Relaxed point defects in HfP2S6 (P42/m)

Each is one defect in a periodic cell, named by the atoms that it adds and removes. Nearby atoms may have rearranged, and its site needn't be the most stable one. Unless it was free, the lattice is the bulk crystal's, which may come from another functional.

Hf in place of one S atom (Hf9P16S47, charge -4), loosely relaxed in r2SCAN+rVV10:
72
Lattice="-13.3493 0 0 0 -13.3493 0 -6.6746 -6.6746 9.5046" pbc="T T T"
P -11.017 -13.008 0.001
S -0.983 -12.077 0.014
S -5.561 -1.178 -0.001
S -2.049 -7.605 1.608
S -11.239 -11.991 1.72
S -4.585 -11.919 1.709
S -8.895 -8.269 1.706
S -4.96 -5.398 1.663
S -11.023 -5.241 1.686
S -8.677 -1.442 1.696
S -1.992 -1.369 1.701
S -12.351 -8.718 2.069
Hf -6.917 -6.786 2.289
Hf -6.572 -13.468 2.388
Hf -13.317 -13.292 2.433
Hf -13.15 -6.394 2.444
S -5.339 -2.213 2.723
S -8.069 -11.422 3.04
S -5.328 -8.708 2.969
S -11.965 -15.398 3.088
S -14.666 -11.258 3.066
S -8.091 -4.651 3.11
S -14.81 -4.547 3.121
S -12.099 -12.408 4.698
S -5.312 -12.134 4.714
P -7.042 -11.056 4.713
P -12.442 -9.052 4.736
P -6.319 -8.957 4.688
S -14.115 -7.763 4.713
S -7.95 -7.754 4.733
P -6.909 -4.347 4.734
P -5.785 -15.733 4.766
P -13.003 -15.621 4.801
S -14.636 -14.416 4.766
S -7.458 -14.448 4.789
P -13.576 -11.004 4.773
S -5.416 -5.736 4.808
S -11.982 -5.436 4.758
P -13.72 -4.372 4.786
S -14.758 -11.305 6.397
S -8.106 -11.21 6.396
S -5.267 -8.73 6.392
S -7.994 -4.612 6.442
S -11.998 -15.368 6.51
S -14.72 -4.731 6.476
S -11.992 -8.876 6.78
Hf -6.469 -13.081 7.051
Hf -13.245 -6.798 7.117
Hf -6.611 -6.632 7.07
Hf -13.595 -13.452 7.204
S -5.668 -15.409 7.446
S -17.916 -18.64 7.802
S -11.258 -18.599 7.782
S -15.562 -14.949 7.793
S -11.637 -12.073 7.837
S -17.689 -11.927 7.786
S -15.36 -8.111 7.795
S -8.658 -8.035 7.798
S -8.721 -14.288 7.89
P -11.006 -19.595 9.5
S -14.369 -18.82 9.502
Hf -20.004 -14.685 9.503
S -12.702 -14.733 9.502
P -15.902 -13.908 9.5
P -11.301 -13.21 9.503
P -17.961 -13.075 9.49
P -9.138 -12.991 9.499
S -14.666 -12.273 9.5
S -7.036 -12.13 9.501
S -18.933 -7.924 9.483
P -15.591 -7.076 9.5
P -8.898 -7.006 9.503

Hf in place of one S atom (Hf9P16S47, charge +3, atomic moments summing to 0.6 μB), relaxed in r2SCAN+rVV10:
72
Lattice="-13.3493 0 0 0 -13.3493 0 -6.6746 -6.6746 9.5046" pbc="T T T"
S -7.715 -11.947 0.079
P -2.133 -7.25 0.075
S -0.908 -5.633 0.111
P -8.991 -0.156 0.08
S -12.307 -1.062 0.159
Hf -13.737 -10.004 1.117
S -11.537 -11.543 1.523
S -8.673 -8.205 1.648
S -11.28 -5.596 1.618
S -4.494 -5.449 1.62
S -2.007 -14.501 1.742
S -4.665 -11.808 1.665
S -8.837 -14.496 1.813
S -2.041 -8.151 1.923
Hf -6.665 -6.74 2.284
Hf -6.714 -13.187 2.43
Hf -13.157 -13.472 2.469
Hf -13.406 -6.43 2.537
S -7.935 -4.552 2.748
S -12.138 -8.728 2.859
S -5.29 -15.245 2.965
S -14.733 -11.348 2.995
S -5.277 -8.752 3.096
S -14.867 -4.496 3.136
S -11.838 -2.154 3.056
S -8.19 -11.255 3.215
P -7.035 -4.315 4.521
S -5.454 -5.583 4.635
P -6.259 -15.568 4.693
S -14.472 -14.398 4.73
S -12.02 -12.243 4.687
S -5.408 -12.195 4.734
S -7.949 -7.685 4.694
S -12.119 -5.567 4.687
P -12.874 -15.653 4.781
P -13.653 -11.059 4.783
P -13.024 -8.929 4.751
P -6.327 -8.911 4.8
P -13.743 -4.348 4.81
S -7.865 -14.349 4.877
P -7.067 -11.021 4.859
S -14.62 -7.707 4.888
S -8.233 -4.555 6.12
S -5.097 -15.397 6.345
S -11.821 -8.64 6.308
S -11.813 -15.39 6.444
S -14.733 -11.353 6.42
S -5.326 -8.575 6.507
S -14.734 -4.62 6.516
S -7.97 -11.344 6.632
Hf -6.799 -6.503 6.88
Hf -13.338 -13.444 7.141
Hf -6.4 -13.324 7.061
Hf -13.34 -6.669 7.179
S -18.034 -18.551 7.637
S -15.317 -14.923 7.735
S -11.185 -12.14 7.737
S -11.328 -18.538 7.756
S -17.833 -11.993 7.813
S -8.688 -7.977 7.822
S -15.45 -7.934 7.912
S -7.939 -15.28 8.309
S -7.844 -18.533 9.111
P -17.839 -13.365 9.349
P -17.815 -19.457 9.399
P -15.656 -13.887 9.43
P -10.999 -13.176 9.433
S -14.4 -12.272 9.398
S -12.314 -7.821 9.44
P -11.113 -19.54 9.48
S -12.264 -14.742 9.489
P -8.982 -6.898 9.484

Hf in place of one S atom (Hf9P16S47, charge +1, atomic moments summing to 0.6 μB), loosely relaxed in r2SCAN+rVV10:
72
Lattice="-13.3493 0 0 0 -13.3493 0 -6.6746 -6.6746 9.5046" pbc="T T T"
P -10.976 -13.085 0.006
P -4.345 -13.086 0
S -7.626 -12.24 -0.001
S -0.964 -12.206 0.001
P -11.269 -6.531 -0.001
P -4.541 -6.128 0.002
S -0.744 -5.723 -0.001
S -7.887 -5.449 0.003
P -8.856 -0.491 0.001
S -4.581 -12.052 1.709
S -11.224 -12.041 1.709
S -8.718 -8.123 1.702
S -1.958 -8.11 1.652
S -11.246 -5.282 1.654
S -4.741 -5.134 1.718
S -8.615 -1.516 1.716
S -1.979 -1.485 1.7
Hf -13.298 -13.405 2.368
Hf -6.603 -13.435 2.431
Hf -6.766 -6.646 2.372
Hf -13.299 -6.398 2.492
S -12.095 -8.661 2.638
S -14.766 -11.38 2.981
S -8.016 -11.359 2.952
S -5.256 -8.639 2.991
S -11.921 -15.44 3.096
S -8.084 -4.567 3.123
S -14.872 -4.54 3.159
S -5.072 -15.333 3.43
P -12.984 -8.963 4.521
S -12.105 -12.286 4.708
S -5.417 -12.216 4.745
P -13.724 -11.08 4.669
P -7.059 -11.014 4.678
P -6.279 -8.921 4.695
S -14.557 -7.704 4.725
S -7.898 -7.706 4.728
P -12.964 -15.6 4.805
S -14.577 -14.378 4.768
S -7.88 -14.371 4.78
S -5.428 -5.604 4.808
S -12.1 -5.538 4.76
P -7.053 -4.407 4.84
P -13.746 -4.341 4.827
P -6.313 -15.64 4.986
S -11.743 -8.648 6.075
S -8.181 -11.205 6.35
S -14.755 -11.234 6.385
S -5.238 -8.755 6.405
S -11.939 -15.32 6.508
S -8.098 -4.708 6.527
S -14.701 -4.687 6.555
S -5.417 -15.337 6.872
Hf -6.619 -13.072 7.011
Hf -13.433 -13.317 7.128
Hf -13.283 -6.759 7.078
Hf -6.617 -6.725 7.14
S -17.904 -18.699 7.818
S -11.261 -18.722 7.798
S -15.4 -14.784 7.786
S -8.631 -14.789 7.85
S -11.411 -11.811 7.788
S -15.299 -8.188 7.788
S -8.652 -8.157 7.799
S -17.92 -11.954 7.853
Hf -19.959 -14.939 9.496
S -12.335 -14.479 9.502
P -15.756 -13.777 9.501
P -9.063 -13.646 9.502
S -12.184 -8.062 9.503
S -18.901 -8.003 9.502
P -8.906 -7.13 9.502

Hf in place of one S atom (Hf9P16S47, charge -1, atomic moments summing to 0.6 μB), relaxed in r2SCAN+rVV10:
72
Lattice="-13.3493 0 0 0 -13.3493 0 -6.6746 -6.6746 9.5046" pbc="T T T"
S -7.715 -12.193 0.018
S -5.814 -7.946 0.048
P -4.568 -6.334 0.012
S -12.3 -1.263 0.017
P -2.243 -0.369 0.012
Hf -13.25 -8.025 0.123
P -2.348 -6.449 0.054
S -0.415 -5.45 0.255
S -11.11 -5.075 1.425
S -4.655 -11.885 1.594
S -8.685 -1.526 1.618
S -11.262 -11.949 1.668
S -8.801 -8.155 1.735
S -1.999 -7.635 1.727
S -4.85 -5.261 1.697
S -2.025 -1.352 1.746
S -12.051 -8.291 2.127
Hf -6.681 -13.394 2.273
Hf -13.344 -13.266 2.42
Hf -6.793 -6.743 2.365
Hf -13.183 -6.175 2.644
S -5.281 -2.077 2.9
S -8.111 -11.362 3.041
S -14.69 -11.193 3.045
S -5.282 -8.73 3.046
S -11.986 -15.35 3.082
S -8.099 -4.642 3.102
S -14.937 -4.469 3.295
S -5.39 -12.359 4.498
S -8.017 -14.522 4.575
P -6.237 -15.566 4.682
S -12.149 -12.325 4.747
P -7.043 -11.139 4.722
P -12.577 -9.11 4.736
S -14.14 -7.69 4.74
S -11.92 -5.229 4.661
P -12.992 -15.524 4.814
S -14.634 -14.341 4.794
P -13.704 -11.006 4.817
P -6.295 -9.014 4.754
S -7.922 -7.8 4.767
S -5.448 -5.677 4.779
P -6.995 -4.364 4.768
P -13.713 -4.258 4.873
S -14.851 -11.329 6.443
S -11.94 -15.295 6.5
Hf -6.416 -13.686 6.521
S -7.94 -11.527 6.459
S -5.28 -8.785 6.468
S -8.041 -4.627 6.471
S -14.603 -4.676 6.6
S -11.867 -8.847 6.653
Hf -13.257 -6.845 7.142
Hf -6.647 -6.696 7.108
Hf -13.511 -13.365 7.18
S -17.865 -12.27 7.482
S -17.9 -18.753 7.738
S -11.247 -18.679 7.711
S -5.569 -15.68 7.717
S -15.382 -8.129 7.731
S -15.406 -14.941 7.836
S -11.492 -11.972 7.811
S -8.659 -8.117 7.84
S -8.594 -14.43 7.974
P -17.894 -13.101 9.367
P -17.715 -19.712 9.492
P -11.024 -19.64 9.45
S -7.686 -18.777 9.499
P -15.785 -13.856 9.493
S -14.59 -12.204 9.488
S -12.24 -7.921 9.497
P -15.62 -7.129 9.455

Hf in place of one S atom (Hf9P16S47, charge -3, atomic moments summing to 0.7 μB), loosely relaxed in r2SCAN+rVV10:
72
Lattice="-13.3493 0 0 0 -13.3493 0 -6.6746 -6.6746 9.5046" pbc="T T T"
P -11.017 -12.993 0
S -0.983 -12.061 0.008
S -5.556 -1.172 0.002
S -2.048 -7.582 1.616
S -11.236 -11.975 1.719
S -4.593 -11.905 1.711
S -8.851 -8.314 1.703
S -4.955 -5.396 1.668
S -11.016 -5.317 1.709
S -8.677 -1.437 1.696
S -1.992 -1.352 1.698
S -12.329 -8.672 2.033
Hf -6.901 -6.796 2.3
Hf -6.577 -13.463 2.371
Hf -13.313 -13.284 2.425
Hf -13.166 -6.39 2.527
S -5.319 -2.209 2.716
S -8.073 -11.422 3.034
S -5.319 -8.714 2.995
S -11.979 -15.406 3.069
S -14.661 -11.239 3.065
S -8.102 -4.664 3.093
S -14.842 -4.554 3.127
P -5.804 -15.762 4.727
S -12.107 -12.409 4.71
S -5.321 -12.106 4.736
P -7.063 -11.036 4.708
P -6.329 -8.946 4.704
S -14.119 -7.764 4.727
S -7.96 -7.747 4.731
P -6.929 -4.364 4.716
P -13.01 -15.613 4.784
S -14.641 -14.41 4.761
S -7.46 -14.448 4.774
P -13.599 -11.022 4.791
P -12.463 -9.081 4.778
S -5.425 -5.739 4.798
S -11.992 -5.412 4.751
P -13.741 -4.354 4.789
S -14.777 -11.325 6.409
S -8.15 -11.22 6.38
S -5.295 -8.74 6.418
S -7.995 -4.59 6.438
S -11.993 -15.382 6.489
S -14.736 -4.733 6.473
S -11.986 -8.874 6.792
Hf -6.493 -13.074 6.97
Hf -13.254 -6.788 7.134
Hf -6.616 -6.618 7.077
Hf -13.574 -13.463 7.192
S -5.644 -15.352 7.479
S -17.914 -18.63 7.797
S -11.269 -18.582 7.787
S -15.527 -14.983 7.785
S -11.629 -12.071 7.831
S -17.691 -12.001 7.779
S -15.361 -8.109 7.797
S -8.66 -8.018 7.797
S -8.724 -14.265 7.883
P -11.007 -19.581 9.502
S -14.364 -18.816 9.498
S -12.657 -14.747 9.5
Hf -6.679 -14.682 9.504
P -15.839 -13.956 9.498
P -11.302 -13.197 9.503
P -17.882 -13.133 9.499
P -9.141 -12.968 9.499
S -14.642 -12.299 9.501
S -7.005 -12.151 9.494
S -18.937 -7.906 9.489
P -15.592 -7.069 9.5
P -8.899 -6.991 9.501

P in place of one Hf atom (Hf7P17S48, charge +1), loosely relaxed in r2SCAN+rVV10:
72
Lattice="-13.3493 0 0 0 -13.3493 0 -6.6746 -6.6746 9.5046" pbc="T T T"
S -7.755 -12.129 0.006
S -12.298 -7.891 -0.001
S -5.574 -1.221 0.013
P -8.99 -0.392 0.032
P -4.334 -12.964 0.051
S -4.617 -11.935 1.747
S -8.739 -8.072 1.685
S -2.042 -8.104 1.694
S -4.618 -5.285 1.699
S -11.332 -5.24 1.702
S -8.706 -1.434 1.721
S -1.608 -14.468 1.765
S -11.703 -12.246 1.763
Hf -13.361 -6.679 2.344
Hf -6.668 -13.357 2.382
Hf -6.682 -6.68 2.352
S -5.342 -8.768 2.946
S -5.193 -15.355 3.046
P -13.332 -13.345 2.973
S -8.151 -11.36 3.032
S -11.931 -8.721 3.028
S -14.763 -4.615 3.027
S -8.024 -4.593 2.961
S -12.017 -15.203 3.092
S -14.645 -11.488 3.064
P -6.248 -15.64 4.734
S -7.879 -14.433 4.734
S -5.48 -12.283 4.744
P -7.11 -11.074 4.727
P -6.339 -8.976 4.675
P -12.936 -8.907 4.747
S -14.579 -7.739 4.74
S -7.932 -7.722 4.73
S -5.418 -5.641 4.726
P -13.766 -4.43 4.75
P -7.014 -4.39 4.683
P -12.997 -15.677 4.822
S -14.584 -14.344 4.777
S -12.108 -12.342 4.782
P -13.698 -11.013 4.81
S -12.124 -5.6 4.768
S -5.251 -8.726 6.337
S -8.119 -11.316 6.447
S -8.089 -4.648 6.353
S -11.982 -15.424 6.522
S -5.255 -15.394 6.462
S -14.737 -11.263 6.496
S -11.914 -8.682 6.456
S -14.794 -4.653 6.456
Hf -6.684 -13.352 7.1
Hf -6.665 -6.688 7.082
Hf -13.362 -13.341 7.198
Hf -13.338 -6.657 7.19
S -11.283 -18.611 7.843
S -15.408 -14.764 7.793
S -8.715 -14.783 7.778
S -18.013 -11.914 7.786
S -11.329 -11.906 7.812
S -15.386 -8.079 7.817
S -17.994 -18.613 7.89
S -8.692 -8.102 7.898
S -7.729 -18.589 9.217
S -18.936 -8.127 9.212
P -17.866 -19.833 9.481
S -12.315 -14.572 9.477
P -8.96 -13.755 9.482
P -15.663 -13.712 9.494
P -11.059 -12.978 9.498
P -17.765 -12.938 9.492
S -14.414 -12.114 9.472
S -7.751 -12.13 9.498
P -8.809 -6.879 9.487

P in place of one Hf atom (Hf7P17S48, charge +3), loosely relaxed in r2SCAN+rVV10:
72
Lattice="-13.3493 0 0 0 -13.3493 0 -6.6746 -6.6746 9.5046" pbc="T T T"
P -4.429 -12.946 0.008
S -7.838 -12.199 0.022
S -12.302 -7.828 0.049
P -8.983 -6.985 0.02
P -2.293 -7.023 0.036
P -4.399 -6.252 0.028
P -11.08 -6.208 0.012
S -5.585 -1.251 0.015
S -7.739 -5.388 0.133
P -9.023 -0.493 0.073
S -11.972 -12.055 1.513
S -1.68 -14.025 1.655
S -8.747 -8.115 1.667
S -11.313 -5.153 1.708
S -8.714 -1.55 1.748
S -4.596 -12.051 1.785
S -2.033 -8.026 1.757
S -4.688 -5.28 1.762
Hf -6.676 -13.457 2.395
Hf -6.699 -6.773 2.353
Hf -13.346 -6.577 2.369
S -5.293 -8.84 2.828
S -12.064 -15.082 3.002
P -13.249 -13.177 2.997
S -8.14 -11.462 3.031
S -11.917 -8.634 3.041
S -14.796 -4.533 3.022
S -5.272 -15.523 3.141
S -14.58 -11.389 3.111
S -8.242 -4.828 3.396
P -6.212 -9.144 4.578
S -14.586 -14.239 4.706
S -5.464 -12.429 4.744
P -7.066 -11.193 4.703
S -7.798 -7.882 4.712
S -12.148 -5.524 4.738
P -13.785 -4.35 4.734
P -13.016 -15.58 4.768
S -7.934 -14.514 4.805
S -12.042 -12.261 4.776
P -12.887 -8.808 4.773
S -14.575 -7.693 4.804
S -5.339 -5.699 4.787
P -6.925 -4.474 4.84
P -6.285 -15.655 4.867
P -13.624 -10.91 4.873
S -5.044 -8.927 6.205
S -11.953 -15.317 6.442
S -8.071 -11.307 6.435
S -14.677 -11.191 6.541
S -11.866 -8.557 6.474
S -8.343 -5.074 6.513
S -14.796 -4.56 6.457
S -5.296 -15.45 6.587
Hf -6.482 -7.041 6.968
Hf -13.322 -13.278 7.223
Hf -6.689 -13.341 7.187
Hf -13.456 -6.654 7.174
S -17.963 -18.789 7.797
S -8.747 -14.741 7.836
S -15.397 -14.638 7.778
S -18.002 -11.896 7.79
S -8.69 -8.185 7.814
S -15.432 -8.145 7.838
S -11.464 -18.503 7.887
S -11.331 -11.813 7.872
S -7.832 -18.402 8.598
S -19.028 -8.204 9.196
P -8.873 -6.829 9.256
S -12.306 -14.541 9.447
P -17.911 -19.918 9.468
S -7.752 -12.076 9.503

P in place of one Hf atom (Hf7P17S48, charge -1), loosely relaxed in r2SCAN+rVV10:
72
Lattice="-13.3493 0 0 0 -13.3493 0 -6.6746 -6.6746 9.5046" pbc="T T T"
S -7.71 -5.462 0.027
P -11.1 -12.854 0.083
P -4.358 -6.312 0.055
S -8.7 -1.404 1.645
S -4.671 -11.886 1.656
S -11.177 -11.808 1.706
S -8.727 -8.12 1.665
S -2.006 -8.144 1.683
S -11.3 -5.296 1.685
S -2.118 -14.582 1.801
S -4.605 -5.328 1.78
Hf -6.699 -13.345 2.31
Hf -13.345 -6.689 2.365
Hf -6.704 -6.703 2.395
P -13.915 -13.458 2.841
S -11.868 -15.449 3.04
S -5.292 -15.389 2.998
S -8.117 -11.326 3.028
S -11.988 -8.767 3.029
S -5.288 -8.739 3.026
S -14.744 -4.635 3.021
S -8.075 -4.634 3.023
S -14.95 -11.463 3.227
P -12.857 -15.684 4.685
P -6.306 -15.643 4.714
S -14.606 -14.46 4.707
S -7.923 -14.424 4.732
S -5.455 -12.304 4.732
P -7.069 -11.08 4.718
P -13.021 -8.968 4.737
P -6.328 -8.971 4.734
S -14.615 -7.722 4.728
S -7.936 -7.745 4.716
S -12.129 -5.647 4.73
S -5.446 -5.644 4.748
P -13.724 -4.395 4.739
P -7.052 -4.407 4.74
P -13.756 -11.089 4.85
S -12.128 -12.265 4.936
S -5.25 -15.381 6.405
S -8.101 -11.332 6.431
S -11.966 -8.717 6.428
S -5.291 -8.749 6.432
S -14.779 -4.635 6.429
S -8.082 -4.645 6.431
S -11.986 -15.392 6.48
S -14.779 -11.286 6.563
Hf -6.681 -13.368 7.085
Hf -13.371 -6.665 7.132
Hf -13.267 -13.271 7.173
Hf -6.58 -6.649 7.201
S -11.307 -18.616 7.754
S -17.991 -18.517 7.82
S -15.336 -14.751 7.76
S -8.726 -14.774 7.775
S -18 -11.962 7.782
S -15.401 -8.044 7.764
S -11.258 -11.888 7.895
S -8.66 -8.124 7.91
S -18.906 -7.842 9.339
S -7.779 -18.635 9.369
P -11.049 -19.618 9.476
S -14.365 -18.79 9.472
S -18.957 -14.619 9.484
S -12.274 -14.585 9.491
P -8.94 -13.764 9.498
P -15.623 -13.745 9.472
P -17.741 -13.003 9.481
S -7.72 -12.148 9.501
S -12.261 -7.897 9.483
P -15.688 -6.997 9.468
P -8.899 -6.906 9.477

P in place of one Hf atom (Hf7P17S48, charge -3), loosely relaxed in r2SCAN+rVV10:
72
Lattice="-13.3493 0 0 0 -13.3493 0 -6.6746 -6.6746 9.5046" pbc="T T T"
S -12.278 -7.937 0.007
P -8.969 -7.088 0.046
P -2.257 -7.095 0.018
P -11.068 -6.319 0.04
P -4.365 -6.349 0.04
S -7.702 -5.505 0.003
S -1.055 -5.469 0.007
S -5.608 -7.952 0.071
S -11.07 -11.593 1.541
S -4.694 -11.901 1.631
S -2.003 -8.129 1.72
S -11.323 -5.272 1.73
S -8.778 -1.341 1.666
S -8.739 -8.074 1.778
S -4.575 -5.329 1.754
S -1.914 -14.398 1.91
Hf -6.715 -13.338 2.287
P -13.651 -13.127 2.281
Hf -13.345 -6.694 2.45
Hf -6.663 -6.695 2.385
S -8.021 -4.584 2.925
S -5.245 -15.33 2.991
S -14.648 -11.331 2.969
S -8.115 -11.318 3.049
S -11.941 -8.735 3.109
S -5.27 -8.741 3.075
S -14.711 -4.639 3.068
S -11.767 -2.249 3.154
P -6.275 -15.605 4.694
S -7.902 -14.405 4.718
P -7.065 -11.071 4.741
S -7.914 -7.711 4.747
S -5.46 -5.62 4.7
P -7.043 -4.356 4.66
P -12.834 -15.666 4.762
S -5.437 -12.27 4.761
P -13.72 -11.178 4.791
P -13.013 -9.046 4.792
P -6.318 -8.962 4.779
S -14.616 -7.793 4.755
S -12.139 -5.731 4.762
P -13.674 -4.386 4.793
S -12.074 -12.277 4.997
S -14.55 -14.618 5.076
S -8.118 -4.592 6.325
S -5.241 -15.361 6.402
S -14.873 -11.429 6.426
S -8.102 -11.35 6.448
S -14.788 -4.705 6.441
S -11.842 -15.428 6.525
S -11.993 -8.775 6.503
S -5.325 -8.719 6.495
Hf -13.35 -13.451 7.113
Hf -6.658 -13.35 7.124
Hf -13.398 -6.724 7.121
Hf -6.704 -6.617 7.175
S -11.38 -18.65 7.727
S -18.007 -18.515 7.697
S -8.665 -14.797 7.814
S -17.988 -11.952 7.837
S -15.433 -8.099 7.799
S -15.419 -14.818 7.871
S -11.297 -12.004 7.85
S -8.668 -8.224 7.89
S -7.953 -18.637 9.118
S -18.937 -7.74 9.334
P -11.084 -19.649 9.445
P -17.771 -19.431 9.495
S -14.376 -18.798 9.466
S -12.321 -7.918 9.497
P -15.724 -6.979 9.452
P -8.952 -6.987 9.461

P in place of one Hf atom (Hf7P17S48, charge +2, atomic moments summing to 0.6 μB), loosely relaxed in r2SCAN+rVV10:
72
Lattice="-13.3493 0 0 0 -13.3493 0 -6.6746 -6.6746 9.5046" pbc="T T T"
S -7.832 -12.187 0.013
P -8.986 -6.982 0.041
P -2.299 -7.021 0.041
P -4.408 -6.254 0.027
P -11.085 -6.214 0.02
S -5.593 -1.244 0.012
P -9.029 -0.475 0.048
S -12.306 -7.834 0.05
S -7.748 -5.381 0.155
S -11.829 -12.023 1.515
S -1.681 -14.097 1.606
S -8.762 -8.1 1.697
S -11.326 -5.15 1.707
S -8.721 -1.533 1.727
S -4.602 -12.05 1.773
S -2.036 -8.023 1.76
S -4.682 -5.282 1.764
Hf -6.677 -13.454 2.372
Hf -6.702 -6.763 2.359
Hf -13.352 -6.574 2.39
S -5.304 -8.844 2.822
P -13.192 -13.151 2.978
S -8.148 -11.469 3.03
S -14.776 -4.518 3.027
S -5.289 -15.526 3.128
S -11.974 -15.14 3.059
S -14.615 -11.315 3.109
S -11.928 -8.629 3.055
S -8.255 -4.817 3.394
P -6.215 -9.151 4.575
S -5.467 -12.435 4.735
P -7.069 -11.201 4.697
S -7.801 -7.89 4.71
S -12.143 -5.53 4.744
P -13.758 -4.318 4.742
P -12.98 -15.563 4.776
S -7.947 -14.521 4.805
S -14.575 -14.277 4.817
S -12.04 -12.203 4.814
P -12.918 -8.821 4.781
S -14.582 -7.668 4.797
S -5.363 -5.713 4.764
P -6.942 -4.477 4.844
P -6.297 -15.659 4.858
P -13.669 -10.914 4.854
S -5.05 -8.943 6.199
S -8.071 -11.316 6.432
S -11.928 -15.329 6.468
S -14.697 -11.2 6.543
S -11.888 -8.562 6.477
S -8.339 -5.072 6.52
S -14.79 -4.548 6.454
S -5.297 -15.447 6.572
Hf -6.488 -7.055 6.974
Hf -13.331 -13.301 7.18
Hf -6.692 -13.349 7.189
Hf -13.453 -6.638 7.158
S -17.97 -5.447 7.748
S -8.743 -14.745 7.845
S -15.409 -14.638 7.809
S -18.008 -11.905 7.793
S -8.708 -8.189 7.785
S -15.421 -8.134 7.821
S -11.467 -18.496 7.876
S -11.329 -11.834 7.865
S -7.825 -18.444 8.608
S -18.995 -8.19 9.182
P -8.9 -6.873 9.272
P -17.902 -19.888 9.448
P -11.096 -19.618 9.496
S -12.322 -14.536 9.46
S -7.757 -12.074 9.503

P in place of one Hf atom (Hf7P17S48, charge -2, atomic moments summing to 0.5 μB), loosely relaxed in r2SCAN+rVV10:
72
Lattice="-13.3493 0 0 0 -13.3493 0 -6.6746 -6.6746 9.5046" pbc="T T T"
P -11.1 -12.79 0.003
S -5.612 -7.959 0.048
S -12.284 -7.943 0.008
P -8.962 -7.091 0.032
P -2.264 -7.103 0.012
P -4.372 -6.355 0.033
P -11.065 -6.33 0.03
S -7.708 -5.5 0
S -1.056 -5.478 0.007
S -5.625 -1.239 0.003
S -11.158 -11.65 1.575
S -4.682 -11.902 1.661
S -2.006 -8.137 1.715
S -11.317 -5.288 1.724
S -4.586 -5.331 1.745
S -8.768 -1.344 1.675
S -1.98 -14.43 1.835
S -8.728 -8.092 1.758
Hf -6.72 -13.338 2.318
P -13.625 -13.167 2.341
Hf -13.346 -6.698 2.428
Hf -6.669 -6.695 2.377
S -8.033 -4.596 2.94
S -5.266 -15.348 3.002
S -14.694 -11.369 3.023
S -8.116 -11.31 3.056
S -11.944 -8.744 3.095
S -5.273 -8.739 3.07
S -14.728 -4.656 3.062
S -11.832 -2.212 3.087
P -12.861 -15.659 4.724
P -6.293 -15.615 4.709
S -7.915 -14.407 4.726
P -7.068 -11.071 4.749
S -5.453 -5.623 4.707
P -7.048 -4.373 4.672
S -5.447 -12.283 4.759
P -13.678 -11.165 4.797
P -13.004 -9.025 4.783
P -6.321 -8.963 4.771
S -14.61 -7.783 4.754
S -7.918 -7.717 4.758
S -12.134 -5.709 4.766
P -13.684 -4.386 4.777
S -14.555 -14.564 4.999
S -12.037 -12.271 4.965
S -8.112 -4.61 6.344
S -5.255 -15.373 6.414
S -14.83 -11.401 6.423
S -14.771 -4.681 6.448
S -11.856 -15.426 6.48
S -8.1 -11.336 6.459
S -11.987 -8.764 6.496
S -5.315 -8.732 6.483
Hf -13.338 -13.447 7.104
Hf -6.668 -13.356 7.127
Hf -13.381 -6.7 7.122
Hf -6.661 -6.624 7.155
S -17.996 -18.529 7.715
S -11.331 -18.646 7.757
S -15.413 -14.811 7.848
S -8.679 -14.801 7.807
S -17.986 -11.965 7.826
S -11.297 -12.005 7.843
S -15.417 -8.076 7.798
S -8.681 -8.153 7.906
S -7.885 -18.6 9.199
S -18.944 -7.765 9.345
P -11.078 -19.642 9.48
S -14.372 -18.786 9.481
P -15.706 -6.977 9.465
P -8.935 -6.925 9.47

P in place of one S atom (Hf8P17S47, charge +1), relaxed in r2SCAN+rVV10:
72
Lattice="-13.3493 0 0 0 -13.3493 0 -6.6746 -6.6746 9.5046" pbc="T T T"
P -11.068 -12.97 0.002
P -4.387 -12.964 0.002
S -7.732 -12.121 -0.001
S -5.593 -7.877 0.002
P -12.717 -7.591 0.006
P -11.077 -6.164 0.004
P -4.412 -6.235 0.002
S -12.295 -1.233 0.003
S -5.621 -1.225 0.001
S -11.312 -11.934 1.705
S -4.635 -11.93 1.704
S -8.738 -8.095 1.702
S -4.643 -5.238 1.716
S -8.714 -1.42 1.7
S -2.039 -1.415 1.702
S -2.112 -8.102 1.765
S -11.292 -5.207 1.767
Hf -6.676 -13.35 2.346
Hf -13.352 -13.349 2.366
Hf -6.692 -6.68 2.396
Hf -13.324 -6.697 2.554
S -5.257 -15.392 3.02
S -14.745 -11.302 3.041
S -8.097 -11.316 3.032
S -5.289 -8.72 3.048
S -11.956 -15.39 3.051
S -11.887 -8.723 3.088
S -14.798 -4.664 3.069
S -8.091 -4.641 3.053
P -6.275 -15.662 4.722
S -7.896 -14.434 4.735
S -5.452 -12.282 4.732
P -7.08 -11.06 4.739
S -7.93 -7.727 4.743
S -5.442 -5.64 4.747
P -12.994 -15.624 4.751
S -14.605 -14.398 4.758
S -12.116 -12.311 4.763
P -13.723 -11.081 4.752
P -12.949 -8.984 4.781
P -6.32 -8.954 4.756
S -14.569 -7.756 4.766
S -12.126 -5.604 4.776
P -13.753 -4.381 4.767
P -7.048 -4.409 4.752
S -5.216 -15.403 6.416
S -14.77 -11.311 6.449
S -8.128 -11.344 6.434
S -11.968 -15.39 6.462
S -11.934 -8.715 6.485
S -5.287 -8.719 6.458
S -14.774 -4.64 6.472
S -8.076 -4.63 6.46
Hf -6.654 -13.378 6.951
Hf -13.37 -13.349 7.109
Hf -6.678 -6.674 7.139
Hf -13.351 -6.673 7.158
S -8.793 -14.786 7.736
S -17.97 -11.894 7.738
S -17.99 -18.611 7.802
S -11.313 -18.603 7.806
S -15.421 -14.764 7.795
S -11.329 -11.904 7.8
S -15.392 -8.092 7.801
S -8.717 -8.09 7.8
S -7.731 -18.792 9.503
P -9.023 -13.871 9.5
P -15.666 -13.748 9.503
S -7.386 -12.479 9.498
S -14.446 -12.134 9.503
P -15.639 -7.059 9.503
P -8.96 -7.054 9.503
